Relaxed surfaces of SnSbScO6 (Cmmm)

Miller indices refer to the conventional cell with roughly a = 6.6 Å, b = 20.4 Å, c = 3.2 Å. A slab's termination, or an adsorbate's site, needn't be the most stable one. Unless it was free, the lattice is the bulk crystal's, which may come from another functional.

A (010) slab (12 O, 2 Sb, 2 Sc and 2 Sn atoms), relaxed in r2SCAN:
18
Lattice="3.1603 0 0 0 6.6482 0 0 0 24.2829" pbc="T T F"
O 1.58 0 7.444
Sb 0 0 8.618
O 0 1.986 8.647
O 0 4.662 8.647
Sc 1.58 3.324 8.863
O 1.58 0 10.027
O 1.58 3.324 10.838
Sn 1.58 0 12.141
O 0 1.287 12.141
Sn 0 3.324 12.141
O 0 5.361 12.141
O 1.58 3.324 13.445
O 1.58 0 14.256
Sc 1.58 3.324 15.419
O 0 1.986 15.636
O 0 4.662 15.636
Sb 0 0 15.665
O 1.58 0 16.839
